Relaxed point defects in MoS2 (P63/mmc)

Each is one defect in a periodic cell, named by the atoms that it adds and removes. Nearby atoms may have rearranged, and its site needn't be the most stable one. Unless it was free, the lattice is the bulk crystal's, which may come from another functional.

One interstitial Mo atom (Mo19S36, charge +1, atomic moments summing to 2.7 μB), relaxed in HSE06:
55
Lattice="9.5191 0 0 4.7595 8.2438 0 0 0 12.4342" pbc="T T T"
S 4.76 0.934 1.635
S 7.928 0.949 1.639
S 3.175 3.672 1.62
S 6.352 3.675 1.622
S 9.527 3.671 1.625
S 7.943 6.425 1.639
S 11.111 6.427 1.629
S 1.594 0.896 1.653
S 4.806 6.46 1.662
Mo 4.756 4.578 3.142
Mo 3.177 1.849 3.163
Mo 6.333 1.849 3.169
Mo 9.519 1.852 3.179
Mo 7.94 4.588 3.159
Mo 11.11 4.588 3.153
Mo 6.386 7.32 3.223
Mo 9.524 7.337 3.165
Mo 12.684 7.341 3.172
S 1.601 0.941 4.712
S 4.761 0.937 4.696
S 7.927 0.934 4.699
S 3.184 3.68 4.686
S 6.341 3.68 4.687
S 9.529 3.681 4.693
S 4.755 6.408 4.699
S 7.97 6.403 4.717
S 11.113 6.421 4.693
S 3.165 1.823 7.735
S 6.308 1.84 7.71
S 9.523 1.836 7.728
S 4.749 4.563 7.735
S 7.938 4.564 7.74
S 11.094 4.564 7.741
S 6.351 7.309 7.728
S 9.517 7.306 7.731
S 12.678 7.303 7.715
Mo 7.892 0.924 9.205
Mo 4.76 6.392 9.249
Mo 1.594 0.903 9.255
Mo 4.754 0.907 9.263
Mo 3.168 3.655 9.274
Mo 6.338 3.656 9.268
Mo 9.522 3.665 9.285
Mo 7.945 6.394 9.258
Mo 11.101 6.395 9.264
S 3.167 1.817 10.799
S 6.335 1.818 10.788
S 9.472 1.784 10.765
S 4.751 4.572 10.802
S 7.926 4.569 10.805
S 11.103 4.572 10.807
S 6.35 7.295 10.788
S 9.518 7.31 10.792
S 12.683 7.348 10.774
Mo 4.758 8.242 12.431

One interstitial Mo atom (Mo19S36, atomic moments summing to 1.8 μB), relaxed in HSE06:
55
Lattice="9.5191 0 0 4.7595 8.2438 0 0 0 12.4342" pbc="T T T"
S 1.584 0.911 1.635
S 4.753 0.927 1.629
S 7.947 0.898 1.648
S 3.169 3.666 1.622
S 6.343 3.67 1.611
S 9.519 3.665 1.614
S 7.931 6.423 1.623
S 11.106 6.422 1.629
S 4.754 6.466 1.657
Mo 4.753 4.573 3.143
Mo 7.933 4.584 3.145
Mo 3.176 1.843 3.169
Mo 6.334 1.84 3.152
Mo 9.516 1.861 3.181
Mo 11.094 4.584 3.151
Mo 6.375 7.318 3.199
Mo 9.513 7.328 3.158
Mo 12.653 7.316 3.209
S 1.594 0.932 4.706
S 4.764 0.93 4.687
S 7.922 0.935 4.702
S 3.175 3.675 4.683
S 6.339 3.669 4.675
S 9.515 3.684 4.692
S 4.759 6.4 4.701
S 7.951 6.401 4.703
S 11.078 6.401 4.707
S 3.2 1.843 7.72
S 6.327 1.844 7.724
S 9.519 1.844 7.727
S 4.763 4.561 7.736
S 11.103 4.568 7.744
S 6.357 7.309 7.726
S 9.514 7.314 7.739
S 12.684 7.313 7.722
S 7.94 4.575 7.753
Mo 1.625 0.928 9.219
Mo 7.903 0.927 9.229
Mo 4.762 6.383 9.248
Mo 4.765 0.917 9.27
Mo 3.184 3.661 9.277
Mo 6.345 3.66 9.282
Mo 9.526 3.671 9.285
Mo 7.944 6.404 9.275
Mo 11.102 6.401 9.257
S 3.173 1.822 10.799
S 6.347 1.821 10.805
S 9.523 1.777 10.771
S 4.76 4.579 10.814
S 7.936 4.574 10.816
S 11.108 4.579 10.806
S 6.334 7.347 10.78
S 9.525 7.316 10.797
S 12.691 7.333 10.793
Mo 4.758 8.233 12.428

One interstitial Mo atom (Mo19S36, charge -1, atomic moments summing to 0.8 μB), loosely relaxed in HSE06:
55
Lattice="9.5191 0 0 4.7595 8.2438 0 0 0 12.4342" pbc="T T T"
Mo 3.07 1.844 0.446
S 1.488 0.863 1.66
S 7.891 0.929 1.675
S 4.714 0.962 1.68
S 3.184 3.698 1.667
S 6.313 3.671 1.674
S 9.52 3.661 1.681
S 4.739 6.406 1.684
S 7.91 6.433 1.681
S 11.083 6.425 1.662
Mo 6.323 1.844 3.214
Mo 9.469 1.815 3.216
Mo 4.743 4.591 3.229
Mo 7.912 4.58 3.188
Mo 11.088 4.608 3.212
Mo 6.304 7.31 3.231
Mo 9.5 7.324 3.212
Mo 12.659 7.332 3.2
Mo 3.128 1.837 3.316
S 7.896 0.909 4.746
S 6.35 3.677 4.741
S 9.495 3.671 4.726
S 7.923 6.403 4.733
S 11.091 6.43 4.74
S 1.53 0.903 4.765
S 4.755 0.91 4.751
S 3.146 3.701 4.762
S 4.718 6.421 4.754
S 3.206 1.826 7.661
S 6.407 1.841 7.688
S 9.523 1.838 7.692
S 4.822 4.588 7.688
S 7.964 4.574 7.723
S 11.103 4.587 7.69
S 6.371 7.293 7.689
S 9.55 7.287 7.688
S 12.719 7.321 7.721
Mo 1.598 0.899 9.175
Mo 4.824 0.893 9.174
Mo 7.965 0.92 9.244
Mo 3.207 3.695 9.171
Mo 6.379 3.657 9.244
Mo 9.556 3.655 9.244
Mo 4.799 6.404 9.24
Mo 7.963 6.417 9.243
Mo 11.128 6.401 9.238
S 3.219 1.831 10.661
S 6.351 1.811 10.764
S 9.575 1.809 10.767
S 4.767 4.559 10.761
S 7.961 4.575 10.777
S 11.158 4.56 10.762
S 6.372 7.349 10.763
S 9.551 7.342 10.761
S 12.718 7.318 10.772

One interstitial Mo atom (Mo19S36, charge -2), loosely relaxed in HSE06:
55
Lattice="9.5191 0 0 4.7595 8.2438 0 0 0 12.4342" pbc="T T T"
Mo 3.139 1.825 0.458
S 1.542 0.9 1.641
S 4.772 0.927 1.648
S 3.183 3.687 1.641
S 7.93 0.934 1.684
S 6.325 3.658 1.669
S 9.541 3.664 1.682
S 4.766 6.41 1.681
S 7.937 6.438 1.684
S 11.101 6.413 1.675
Mo 6.342 1.832 3.214
Mo 9.493 1.832 3.232
Mo 4.749 4.585 3.213
Mo 7.923 4.576 3.185
Mo 11.094 4.598 3.235
Mo 6.327 7.313 3.23
Mo 9.524 7.313 3.233
Mo 12.682 7.325 3.199
Mo 3.159 1.821 3.311
S 7.915 0.901 4.747
S 6.353 3.673 4.732
S 9.499 3.677 4.738
S 4.734 6.413 4.745
S 7.929 6.397 4.734
S 1.551 0.902 4.759
S 4.776 0.902 4.754
S 3.165 3.687 4.755
S 11.123 6.426 4.752
S 3.18 1.832 7.662
S 9.499 1.846 7.689
S 6.384 1.85 7.685
S 4.803 4.59 7.689
S 7.944 4.579 7.726
S 11.077 4.592 7.689
S 6.348 7.295 7.687
S 9.527 7.29 7.686
S 12.698 7.326 7.72
Mo 1.568 0.9 9.172
Mo 4.802 0.896 9.167
Mo 7.94 0.928 9.242
Mo 3.181 3.703 9.17
Mo 6.358 3.66 9.245
Mo 9.535 3.656 9.248
Mo 4.778 6.407 9.24
Mo 7.939 6.425 9.245
Mo 11.104 6.406 9.234
S 3.188 1.833 10.678
S 6.322 1.815 10.766
S 9.552 1.81 10.77
S 4.744 4.56 10.764
S 7.94 4.582 10.78
S 11.138 4.566 10.764
S 12.695 7.324 10.772
S 6.347 7.356 10.766
S 9.529 7.353 10.761

One interstitial Mo atom (Mo19S36, charge -3, atomic moments summing to 0.8 μB), loosely relaxed in HSE06:
55
Lattice="9.5191 0 0 4.7595 8.2438 0 0 0 12.4342" pbc="T T T"
Mo 3.146 1.828 0.47
S 1.503 0.88 1.595
S 4.811 0.911 1.611
S 3.188 3.72 1.613
S 7.93 0.939 1.692
S 6.333 3.663 1.672
S 9.534 3.665 1.679
S 4.767 6.41 1.69
S 7.936 6.431 1.68
S 11.099 6.412 1.69
Mo 6.343 1.847 3.227
Mo 9.493 1.848 3.242
Mo 4.764 4.581 3.225
Mo 7.925 4.578 3.197
Mo 11.084 4.587 3.242
Mo 6.341 7.305 3.239
Mo 9.509 7.307 3.242
Mo 12.682 7.325 3.201
Mo 3.157 1.824 3.252
S 1.573 0.914 4.744
S 4.752 0.914 4.741
S 3.165 3.665 4.741
S 6.356 3.675 4.747
S 9.497 3.677 4.75
S 4.736 6.416 4.75
S 7.927 6.396 4.747
S 7.916 0.901 4.752
S 11.119 6.424 4.752
S 3.181 1.832 7.663
S 9.496 1.846 7.687
S 6.384 1.852 7.686
S 4.803 4.589 7.692
S 7.946 4.579 7.727
S 11.077 4.591 7.692
S 6.348 7.293 7.684
S 9.527 7.288 7.686
S 12.697 7.326 7.721
Mo 1.564 0.896 9.166
Mo 4.802 0.892 9.165
Mo 7.94 0.926 9.243
Mo 3.179 3.703 9.17
Mo 6.362 3.663 9.247
Mo 9.535 3.655 9.25
Mo 4.777 6.408 9.241
Mo 7.938 6.425 9.245
Mo 11.104 6.406 9.236
S 3.18 1.826 10.705
S 6.319 1.816 10.766
S 9.557 1.807 10.772
S 4.744 4.559 10.764
S 7.942 4.583 10.782
S 11.138 4.564 10.767
S 12.695 7.324 10.776
S 6.349 7.361 10.768
S 9.527 7.355 10.763

One interstitial Mo atom (Mo19S36, charge +4), relaxed in HSE06:
55
Lattice="9.5191 0 0 4.7595 8.2438 0 0 0 12.4342" pbc="T T T"
Mo 9.517 0.002 0.008
S 1.619 0.878 1.578
S 4.76 0.902 1.58
S 7.906 0.908 1.554
S 3.172 3.661 1.574
S 6.357 3.664 1.566
S 9.526 3.674 1.588
S 4.786 6.406 1.587
S 7.952 6.397 1.599
S 11.093 6.399 1.593
Mo 3.18 1.827 3.092
Mo 6.34 1.827 3.088
Mo 9.516 1.825 3.087
Mo 4.762 4.55 3.094
Mo 7.931 4.564 3.119
Mo 11.111 4.569 3.121
Mo 6.367 7.3 3.135
Mo 9.519 7.323 3.126
Mo 12.678 7.307 3.111
S 1.592 0.919 4.632
S 4.766 0.932 4.638
S 7.932 0.913 4.626
S 6.337 3.645 4.637
S 9.523 3.636 4.639
S 3.19 3.65 4.639
S 4.758 6.389 4.639
S 7.945 6.396 4.665
S 11.115 6.407 4.657
S 3.158 1.836 7.778
S 6.333 1.85 7.761
S 9.52 1.856 7.791
S 4.757 4.602 7.782
S 7.945 4.601 7.791
S 11.087 4.593 7.789
S 6.348 7.33 7.8
S 9.511 7.313 7.791
S 12.684 7.326 7.793
Mo 1.593 0.931 9.321
Mo 4.759 0.926 9.302
Mo 7.91 0.945 9.288
Mo 3.169 3.679 9.306
Mo 6.353 3.68 9.306
Mo 9.517 3.693 9.338
Mo 4.762 6.412 9.33
Mo 7.938 6.416 9.341
Mo 11.097 6.418 9.333
S 3.178 1.845 10.829
S 6.328 1.847 10.828
S 9.488 1.837 10.847
S 4.755 4.569 10.839
S 9.519 7.344 10.847
S 12.674 7.368 10.845
S 7.922 4.581 10.864
S 11.109 4.587 10.855
S 6.359 7.328 10.873

One interstitial Mo atom (Mo19S36, charge -4), loosely relaxed in HSE06:
55
Lattice="9.5191 0 0 4.7595 8.2438 0 0 0 12.4342" pbc="T T T"
Mo 3.146 1.818 0.49
S 1.471 0.856 1.555
S 4.842 0.887 1.576
S 3.187 3.747 1.575
S 7.927 0.945 1.703
S 6.341 3.664 1.668
S 9.529 3.662 1.675
S 4.771 6.402 1.699
S 7.935 6.423 1.677
S 11.104 6.409 1.701
Mo 3.169 1.832 3.205
Mo 6.34 1.863 3.242
Mo 9.498 1.858 3.25
Mo 4.779 4.567 3.237
Mo 7.928 4.578 3.205
Mo 11.079 4.575 3.243
Mo 6.354 7.295 3.248
Mo 9.5 7.299 3.245
Mo 12.685 7.324 3.204
S 1.602 0.924 4.728
S 4.738 0.918 4.731
S 3.167 3.648 4.732
S 7.92 0.901 4.757
S 6.363 3.677 4.763
S 9.499 3.675 4.757
S 4.741 6.413 4.754
S 7.93 6.394 4.755
S 11.121 6.42 4.75
S 3.178 1.834 7.665
S 9.491 1.848 7.686
S 6.381 1.856 7.688
S 4.801 4.591 7.695
S 7.944 4.583 7.729
S 11.075 4.593 7.694
S 6.344 7.294 7.68
S 9.524 7.289 7.687
S 12.691 7.327 7.721
Mo 1.561 0.894 9.163
Mo 4.796 0.892 9.163
Mo 7.937 0.924 9.243
Mo 3.177 3.704 9.171
Mo 6.364 3.669 9.249
Mo 4.773 6.415 9.242
Mo 7.934 6.43 9.245
Mo 11.1 6.408 9.238
Mo 9.534 3.657 9.252
S 3.171 1.826 10.738
S 6.314 1.819 10.765
S 9.559 1.807 10.774
S 4.742 4.564 10.763
S 7.943 4.588 10.782
S 11.137 4.564 10.771
S 12.691 7.327 10.78
S 6.349 7.37 10.772
S 9.52 7.36 10.767
